Relaxed crystal structures

CdIn2GeN4 (I-42m), relaxed in HSE06:
{"group": "I-42m", "cell": {"a": 4.952, "c": 9.276}, "sites": [["Cd", "2a", 0, 0, 0], ["In", "4d", 0, 0.5, 0.25], ["Ge", "2b", 0, 0, 0.5], ["N", "8i", 0.216, 0.216, 0.3818]]}

Mg2Al2GeTe3 (P21), relaxed in HSE06:
{"group": "P2_1", "cell": {"a": 8.703, "b": 6.238, "c": 8.872, "beta": 90.06}, "sites": [["Al", "2a", 0.0967, 0.5, 0.0982], ["Al", "2a", 0.6501, 0.5352, 0.1161], ["Ge", "2a", 0.8805, 0.7572, 0.1179], ["Te", "2a", 0.3738, 0.7448, 0.1113], ["Mg", "2a", 0.8805, 0.0063, 0.3518], ["Mg", "2a", 0.3702, 0.0238, 0.365], ["Te", "2a", 0.1243, 0.299, 0.3658], ["Te", "2a", 0.6256, 0.2906, 0.3636]]}

MgAl3GeAsTe2 (P21), relaxed in HSE06:
{"group": "P2_1", "cell": {"a": 8.578, "b": 6.022, "c": 8.433, "beta": 90.8}, "sites": [["Al", "2a", 0.0935, 0.5, 0.1241], ["Al", "2a", 0.6554, 0.5423, 0.1227], ["Ge", "2a", 0.8857, 0.7837, 0.1236], ["Te", "2a", 0.3718, 0.7491, 0.1192], ["Al", "2a", 0.9024, 0.0097, 0.3705], ["Mg", "2a", 0.351, 0.0498, 0.3719], ["As", "2a", 0.1096, 0.2955, 0.3783], ["Te", "2a", 0.6369, 0.2673, 0.3688]]}

Mg2AlGeAs3Te (P21), relaxed in HSE06:
{"group": "P2_1", "cell": {"a": 8.275, "b": 5.924, "c": 8.553, "beta": 89.61}, "sites": [["Ge", "2a", 0.1212, 0.5, 0.1161], ["Al", "2a", 0.6272, 0.5106, 0.1053], ["As", "2a", 0.8777, 0.7522, 0.1164], ["As", "2a", 0.371, 0.738, 0.1094], ["Mg", "2a", 0.892, 1.0104, 0.3742], ["Mg", "2a", 0.355, 0.0205, 0.347], ["As", "2a", 0.1205, 0.2989, 0.358], ["Te", "2a", 0.6259, 0.2893, 0.3682]]}

Mg2Al2GeTe3 (P21), relaxed in HSE06:
{"group": "P2_1", "cell": {"a": 7.585, "b": 7.144, "c": 8.887, "beta": 89.59}, "sites": [["Al", "2a", 0.9373, 0.52, 0.0951], ["Al", "2a", 0.6164, 0.9799, 0.1167], ["Ge", "2a", 0.9146, 0.8622, 0.1153], ["Te", "2a", 0.5976, 0.3645, 0.1104], ["Mg", "2a", 0.0666, 1.0012, 0.3501], ["Mg", "2a", 0.4089, 0.4992, 0.3672], ["Te", "2a", 0.0589, 0.3933, 0.3627], ["Te", "2a", 0.4289, 0.8917, 0.3625]]}

MgZnAl2GeTe3 (P21), relaxed in HSE06:
{"group": "P2_1", "cell": {"a": 7.523, "b": 7.091, "c": 8.695, "beta": 89.8}, "sites": [["Al", "2a", 0.9383, 0.52, 0.103], ["Al", "2a", 0.6115, 0.9813, 0.1218], ["Ge", "2a", 0.9158, 0.8666, 0.1181], ["Te", "2a", 0.5963, 0.3675, 0.1137], ["Zn", "2a", 0.0547, 1.0028, 0.3435], ["Mg", "2a", 0.4051, 0.5019, 0.3729], ["Te", "2a", 0.0559, 0.381, 0.3729], ["Te", "2a", 0.4103, 0.8967, 0.3627]]}

CaZnAl2GeTe3 (P21), relaxed in HSE06:
{"group": "P2_1", "cell": {"a": 7.745, "b": 7.006, "c": 9.06, "beta": 89.2}, "sites": [["Al", "2a", 0.9339, 0.52, 0.0986], ["Al", "2a", 0.6109, 0.9867, 0.1193], ["Ge", "2a", 0.9093, 0.8697, 0.1132], ["Te", "2a", 0.6019, 0.3722, 0.0946], ["Zn", "2a", 0.0488, 1.01, 0.3279], ["Ca", "2a", 0.3853, 0.478, 0.3706], ["Te", "2a", 0.0041, 0.3835, 0.3727], ["Te", "2a", 0.4049, 0.9296, 0.3497]]}

MgZnAl2GeTe3 (Pc), relaxed in HSE06:
{"group": "Pc", "cell": {"a": 7.135, "b": 8.696, "c": 7.475, "beta": 89.91}, "sites": [["Al", "2a", 0.98, 0.1029, 0.588], ["Al", "2a", 0.5474, 0.1212, 0.9148], ["Ge", "2a", 0.8909, 0.1207, 0.905], ["Te", "2a", 0.3757, 0.1118, 0.5912], ["Zn", "2a", 0.9957, 0.3461, 0.0664], ["Mg", "2a", 0.5283, 0.3702, 0.4101], ["Te", "2a", 0.9155, 0.3726, 0.4205], ["Te", "2a", 0.3844, 0.3629, 0.065]]}

MgZnAl2GeTe3 (Pmm2), relaxed in HSE06:
{"group": "Pmm2", "cell": {"a": 4.317, "b": 4.32, "c": 12.422}, "sites": [["Ge", "1a", 0, 0, 0], ["Al", "1b", 0, 0.5, 0.0988], ["Te", "1d", 0.5, 0.5, 0.2361], ["Zn", "1c", 0.5, 0, 0.3603], ["Te", "1a", 0, 0, 0.4852], ["Mg", "1b", 0, 0.5, 0.6244], ["Te", "1d", 0.5, 0.5, 0.7636], ["Al", "1c", 0.5, 0, 0.901]]}

MgZnAl2GeTe3 (Pmc21), relaxed in HSE06:
{"group": "Pmc2_1", "cell": {"a": 4.31, "b": 15.135, "c": 7.091}, "sites": [["Al", "2a", 0, 0.062, 0.021], ["Ge", "2a", 0, 0.0855, 0.3698], ["Al", "2b", 0.5, 0.1477, 0.4799], ["Te", "2b", 0.5, 0.1531, 0.8695], ["Mg", "2b", 0.5, 0.3273, 1.0053], ["Te", "2b", 0.5, 0.3236, 0.3976], ["Zn", "2a", 0, 0.4109, 0.5107], ["Te", "2a", 0, 0.4242, 0.881]]}
